Relaxed structures: Fm-3m PtSn2(110) on Cmcm Y3Ge4(001)

3 cells of PtSn2(110) on 4 of Y3Ge4(001), with [1-1-2] along [100]; the film is strained by +2.9% and −4.9% in the plane and +1.5% along its normal. The learned potential PET-MAD placed the film on the substrate, for up to three pairs of terminations. DFT then relaxed up to 6 Å on each side of the interface, with the rest of the substrate held and the rest of the film rigid, and the same atoms of each slab alone.

The interface (32 Ge, 18 Pt, 36 Sn and 24 Y atoms), relaxed in r2SCAN+rVV10:
110
Lattice="-8.1328 0 0 0 -10.6334 0 0 0 40.32" pbc="T T F"
Ge -6.098 -5.897 6.821
Ge -2.032 -5.897 6.821
Ge -8.132 -0.581 6.821
Ge -4.065 -0.581 6.821
Y -6.099 -8.88 7.922
Y -2.033 -8.88 7.922
Y -4.066 -3.563 7.922
Y 0 -3.563 7.922
Ge -4.071 -6.581 8.16
Ge -0.005 -6.581 8.16
Ge -6.104 -1.264 8.16
Ge -2.038 -1.264 8.16
Ge -8.13 -8.267 10.082
Ge -4.063 -8.267 10.082
Ge -6.097 -2.95 10.082
Ge -2.03 -2.95 10.082
Y -6.101 -5.816 10.18
Y -2.034 -5.816 10.18
Y -4.068 -0.5 10.18
Y -0.001 -0.5 10.18
Ge -4.066 -6.592 12.134
Ge 0 -6.592 12.134
Ge -6.1 -1.276 12.134
Ge -2.033 -1.276 12.134
Y -6.1 -8.832 12.308
Y -2.033 -8.832 12.308
Y -4.066 -3.515 12.308
Y 0 -3.515 12.308
Ge -6.1 -5.317 13.682
Ge -2.033 -5.317 13.682
Ge -4.066 0 13.682
Ge 0 0 13.682
Y -4.072 -7.139 15.039
Y -0.007 -7.141 15.052
Y -6.097 -1.813 15.072
Y -2.028 -1.815 15.073
Ge -6.114 -9.386 15.239
Ge -2.03 -9.367 15.247
Ge -4.057 -4.039 15.214
Ge -0.002 -4.035 15.239
Y -4.062 -10.12 17.228
Ge -6.102 -7.729 17.237
Ge -2.095 -7.694 17.229
Y -6.071 -4.819 17.153
Y -2.037 -4.802 17.176
Y -0.025 -10.129 17.283
Ge -8.123 -2.397 17.337
Ge -4.04 -2.383 17.297
Ge -6.109 -9.368 19.204
Y -0.074 -7.165 19.25
Ge -8.066 -4.24 19.18
Ge -2.07 -9.345 19.332
Y -4.084 -7.084 19.331
Ge -4.088 -4.106 19.274
Y -6.081 -1.829 19.393
Y -1.981 -1.987 19.5
Sn -2.425 -5.064 21.534
Pt -2.366 -7.875 21.591
Pt -7.975 -4.081 21.689
Sn -2.603 -10.6 21.848
Sn -5.207 -8.681 21.805
Sn -7.946 -1.316 21.817
Sn -5.194 -3.493 21.874
Sn -7.805 -6.86 22.121
Pt -5.229 -0.76 22.093
Sn -1.141 -8.604 24.104
Sn -3.712 -6.957 24.068
Pt -3.733 -4.248 24.146
Sn -1.054 -3.41 24.078
Sn -6.492 -5.012 24.18
Sn -3.762 -1.554 24.238
Pt -1.064 -0.674 24.218
Sn -6.53 -10.468 24.255
Pt -6.428 -7.761 24.264
Sn -2.413 -10.504 26.495
Sn -5.113 -8.615 26.496
Pt -2.409 -7.788 26.496
Sn -7.835 -6.959 26.495
Sn -2.402 -5.07 26.496
Pt -7.83 -4.244 26.496
Sn -5.124 -3.415 26.495
Sn -7.824 -1.526 26.496
Pt -5.119 -0.699 26.496
Sn -6.479 -10.504 28.812
Sn -1.047 -8.615 28.812
Pt -6.475 -7.788 28.813
Sn -3.768 -6.959 28.812
Sn -6.469 -5.07 28.812
Pt -3.764 -4.244 28.813
Sn -1.057 -3.415 28.812
Sn -3.758 -1.526 28.812
Pt -1.053 -0.699 28.813
Sn -2.446 -10.497 31.136
Sn -5.082 -8.623 31.134
Pt -2.41 -7.789 31.054
Sn -7.867 -6.952 31.136
Sn -2.371 -5.079 31.134
Pt -7.832 -4.245 31.054
Sn -5.157 -3.408 31.136
Sn -7.793 -1.534 31.134
Pt -5.121 -0.7 31.054
Pt -6.473 -7.788 33.242
Pt -3.762 -4.243 33.242
Pt -1.051 -0.699 33.242
Sn -6.471 -10.523 33.526
Sn -1.058 -8.595 33.517
Sn -3.76 -6.978 33.526
Sn -6.479 -5.051 33.517
Sn -1.05 -3.434 33.526
Sn -3.769 -1.506 33.517

The strained slab of Fm-3m PtSn2(110) alone (18 Pt and 36 Sn atoms), relaxed in r2SCAN+rVV10:
54
Lattice="-8.1328 0 0 0 -10.6334 0 0 0 25.6" pbc="T T F"
Sn -2.398 -10.479 6.921
Sn -5.141 -8.574 6.921
Sn -7.82 -6.935 6.921
Sn -2.43 -5.029 6.921
Sn -5.109 -3.39 6.921
Sn -7.852 -1.485 6.921
Pt -2.413 -7.755 7.278
Pt -7.835 -4.21 7.278
Pt -5.124 -0.666 7.278
Sn -6.528 -10.45 9.341
Sn -1.01 -8.602 9.342
Sn -3.817 -6.906 9.341
Sn -6.432 -5.057 9.342
Sn -1.106 -3.361 9.341
Sn -3.721 -1.513 9.342
Pt -6.48 -7.754 9.416
Pt -3.769 -4.209 9.416
Pt -1.058 -0.665 9.416
Sn -2.419 -10.47 11.642
Sn -5.119 -8.582 11.642
Pt -2.415 -7.755 11.643
Sn -7.841 -6.926 11.642
Sn -2.409 -5.037 11.642
Pt -7.837 -4.21 11.643
Sn -5.13 -3.382 11.642
Sn -7.83 -1.493 11.642
Pt -5.125 -0.666 11.643
Sn -6.485 -10.47 13.958
Sn -1.053 -8.582 13.959
Pt -6.481 -7.755 13.959
Sn -3.774 -6.926 13.958
Sn -6.475 -5.037 13.959
Pt -3.77 -4.21 13.959
Sn -1.063 -3.382 13.958
Sn -3.764 -1.493 13.959
Pt -1.059 -0.666 13.959
Pt -2.417 -7.756 16.2
Pt -7.838 -4.211 16.2
Pt -5.128 -0.667 16.2
Sn -2.452 -10.463 16.283
Sn -5.088 -8.59 16.28
Sn -7.873 -6.919 16.283
Sn -2.377 -5.045 16.28
Sn -5.163 -3.374 16.283
Sn -7.799 -1.501 16.28
Pt -6.479 -7.755 18.388
Pt -3.768 -4.21 18.388
Pt -1.057 -0.666 18.388
Sn -6.478 -10.489 18.673
Sn -1.064 -8.562 18.663
Sn -3.767 -6.945 18.673
Sn -6.486 -5.017 18.663
Sn -1.056 -3.401 18.673
Sn -3.775 -1.473 18.663

The interface (32 Ge, 18 Pt, 36 Sn and 24 Y atoms), relaxed in r2SCAN+rVV10:
110
Lattice="-8.1328 0 0 0 -10.6334 0 0 0 40.32" pbc="T T F"
Ge -8.132 -8.149 6.986
Ge -4.065 -8.149 6.986
Ge -6.098 -2.832 6.986
Ge -2.032 -2.832 6.986
Y -6.099 -5.92 7.052
Y -2.033 -5.92 7.052
Y -4.066 -0.603 7.052
Y 0 -0.603 7.052
Ge -4.068 -6.647 9.04
Ge -0.002 -6.647 9.04
Ge -6.101 -1.331 9.04
Ge -2.035 -1.331 9.04
Y -6.099 -8.891 9.208
Y -2.033 -8.891 9.208
Y -4.066 -3.574 9.208
Y 0 -3.574 9.208
Ge -6.1 -5.36 10.56
Ge -2.033 -5.36 10.56
Ge -4.066 -0.043 10.56
Ge 0 -0.043 10.56
Y -4.066 -7.119 11.971
Y 0 -7.119 11.971
Y -6.1 -1.802 11.971
Y -2.033 -1.802 11.971
Ge -6.1 -9.358 12.146
Ge -2.033 -9.358 12.146
Ge -4.066 -4.041 12.146
Ge 0 -4.041 12.146
Y -4.066 -10.149 14.15
Y 0 -10.149 14.15
Ge -6.1 -7.732 14.15
Ge -2.033 -7.732 14.15
Y -6.1 -4.832 14.15
Y -2.033 -4.832 14.15
Ge -4.066 -2.416 14.15
Ge 0 -2.416 14.15
Ge -6.019 -9.333 16.117
Ge -2.092 -9.348 16.096
Ge -4.06 -4.013 16.13
Ge -0.007 -4.008 16.136
Y -4.061 -7.096 16.293
Y -6.096 -1.787 16.338
Y -8.12 -7.129 16.353
Y -2.051 -1.778 16.376
Ge -8.099 -10.359 17.362
Ge -6.11 -5.536 17.909
Ge -2.005 -5.604 18.074
Ge -4.119 -0.306 18.088
Y -1.956 -8.96 18.974
Y -6.069 -8.857 19.058
Y -4.125 -3.661 19.131
Y -0.06 -3.565 19.05
Ge -3.975 -6.809 19.203
Ge -2.037 -1.324 19.281
Ge -8.08 -6.689 19.36
Ge -6.216 -1.272 19.352
Sn -7.571 -10.538 21.515
Pt -7.508 -7.797 21.637
Sn -4.909 -6.832 21.709
Sn -7.462 -4.992 21.687
Sn -2.111 -3.443 21.665
Sn -4.745 -1.472 21.692
Pt -2.098 -0.608 21.686
Sn -2.139 -8.488 21.891
Pt -4.83 -4.156 21.978
Sn -3.503 -10.447 24
Sn -6.258 -8.582 23.997
Sn -0.729 -6.885 23.979
Sn -0.828 -1.446 23.971
Pt -6.262 -0.636 23.987
Pt -3.569 -7.717 24.059
Sn -3.469 -5.014 24.105
Pt -0.809 -4.169 24.052
Sn -6.264 -3.316 24.096
Sn -7.606 -10.424 26.336
Sn -2.174 -8.535 26.337
Pt -7.602 -7.708 26.337
Sn -4.895 -6.879 26.336
Sn -7.596 -4.99 26.337
Pt -4.891 -4.164 26.337
Sn -2.184 -3.335 26.336
Sn -4.885 -1.446 26.337
Pt -2.18 -0.619 26.337
Sn -3.54 -10.424 28.653
Sn -6.241 -8.535 28.653
Pt -3.536 -7.708 28.654
Sn -0.829 -6.879 28.653
Sn -3.53 -4.99 28.653
Pt -0.825 -4.164 28.654
Sn -6.251 -3.335 28.653
Sn -0.819 -1.446 28.653
Pt -6.247 -0.619 28.654
Pt -7.604 -7.709 30.894
Pt -4.893 -4.164 30.894
Pt -2.182 -0.62 30.894
Sn -7.639 -10.417 30.977
Sn -2.143 -8.543 30.975
Sn -4.928 -6.872 30.977
Sn -7.565 -4.998 30.975
Sn -2.217 -3.328 30.977
Sn -4.854 -1.454 30.975
Pt -3.534 -7.708 33.083
Pt -0.823 -4.163 33.083
Pt -6.245 -0.619 33.083
Sn -3.532 -10.443 33.367
Sn -6.251 -8.515 33.358
Sn -0.821 -6.898 33.367
Sn -3.54 -4.971 33.358
Sn -6.243 -3.354 33.367
Sn -0.83 -1.426 33.358

The interface (32 Ge, 18 Pt, 36 Sn and 24 Y atoms), relaxed in r2SCAN+rVV10:
110
Lattice="-8.1328 0 0 0 -10.6334 0 0 0 40.32" pbc="T T F"
Y -6.098 -8.821 7.083
Y -2.031 -8.821 7.083
Ge -4.069 -6.681 7.089
Ge -0.003 -6.681 7.089
Y -8.131 -3.504 7.083
Y -4.065 -3.504 7.083
Ge -6.103 -1.364 7.089
Ge -2.036 -1.364 7.089
Ge -8.131 -8.277 9.114
Ge -4.064 -8.277 9.114
Y -6.099 -5.885 9.143
Y -2.033 -5.885 9.143
Ge -6.098 -2.96 9.114
Ge -2.031 -2.96 9.114
Y -4.066 -0.568 9.143
Y 0 -0.568 9.143
Ge -4.067 -6.612 11.172
Ge -0.001 -6.612 11.172
Ge -6.1 -1.295 11.172
Ge -2.034 -1.295 11.172
Y -6.099 -8.857 11.319
Y -2.033 -8.857 11.319
Y -4.066 -3.54 11.319
Y 0 -3.54 11.319
Ge -6.1 -5.317 12.702
Ge -2.033 -5.317 12.702
Ge -4.066 0 12.702
Ge 0 0 12.702
Y -4.066 -7.119 14.076
Y 0 -7.119 14.076
Y -6.1 -1.802 14.076
Y -2.033 -1.802 14.076
Ge -6.1 -9.358 14.25
Ge -2.033 -9.358 14.25
Ge -4.066 -4.041 14.25
Ge 0 -4.041 14.25
Y -4.063 -10.153 16.214
Y -8.125 -10.129 16.24
Ge -6.107 -7.702 16.244
Y -6.106 -4.827 16.224
Y -2.033 -4.831 16.22
Ge -4.077 -2.401 16.248
Ge -2.013 -7.711 16.289
Ge -0.025 -2.411 16.281
Ge -2.149 -9.405 18.218
Ge -5.943 -9.306 18.235
Ge -4.055 -3.944 18.219
Ge -0.007 -3.958 18.347
Y -8.113 -7.124 18.525
Y -4.062 -7.108 18.544
Y -6.167 -1.725 18.456
Y -1.997 -1.813 18.604
Ge -8.083 -9.965 19.338
Ge -6.054 -5.024 19.356
Ge -1.975 -5.147 19.458
Ge -4.131 -0.282 19.822
Sn -2.792 -9.133 21.476
Pt -0.043 -8.674 21.549
Sn -5.53 -7.766 21.489
Sn -0.072 -5.931 21.622
Sn -5.532 -2.271 21.567
Sn -0.116 -0.855 21.589
Sn -2.89 -4.051 21.698
Pt -2.756 -1.365 21.711
Pt -5.52 -5.004 21.777
Sn -6.86 -9.383 23.875
Sn -1.417 -7.769 23.921
Sn -4.16 -5.883 23.942
Pt -1.453 -5.029 23.911
Sn -4.157 -0.621 23.917
Pt -4.166 -8.569 23.984
Sn -6.875 -4.174 23.951
Sn -1.454 -2.299 23.979
Pt -6.84 -1.471 23.995
Sn -2.793 -9.391 26.25
Sn -5.514 -7.736 26.249
Sn -0.082 -5.847 26.25
Sn -2.804 -4.191 26.249
Sn -5.504 -2.302 26.25
Sn -0.093 -0.647 26.249
Pt -0.088 -8.565 26.25
Pt -5.51 -5.02 26.25
Pt -2.799 -1.476 26.25
Sn -6.86 -9.391 28.567
Pt -4.155 -8.565 28.567
Sn -1.448 -7.736 28.566
Sn -4.149 -5.847 28.567
Pt -1.444 -5.02 28.567
Sn -6.87 -4.191 28.566
Sn -1.438 -2.302 28.567
Pt -6.866 -1.476 28.567
Sn -4.159 -0.647 28.566
Pt -0.09 -8.566 30.808
Pt -5.512 -5.021 30.808
Pt -2.801 -1.476 30.808
Sn -2.762 -9.4 30.888
Sn -5.547 -7.729 30.89
Sn -0.051 -5.855 30.888
Sn -2.837 -4.184 30.89
Sn -5.473 -2.311 30.888
Sn -0.126 -0.64 30.89
Pt -4.153 -8.564 32.996
Pt -1.442 -5.02 32.996
Pt -6.864 -1.475 32.996
Sn -6.87 -9.372 33.271
Sn -1.44 -7.755 33.28
Sn -4.16 -5.827 33.271
Sn -6.862 -4.21 33.28
Sn -1.449 -2.283 33.271
Sn -4.151 -0.666 33.28
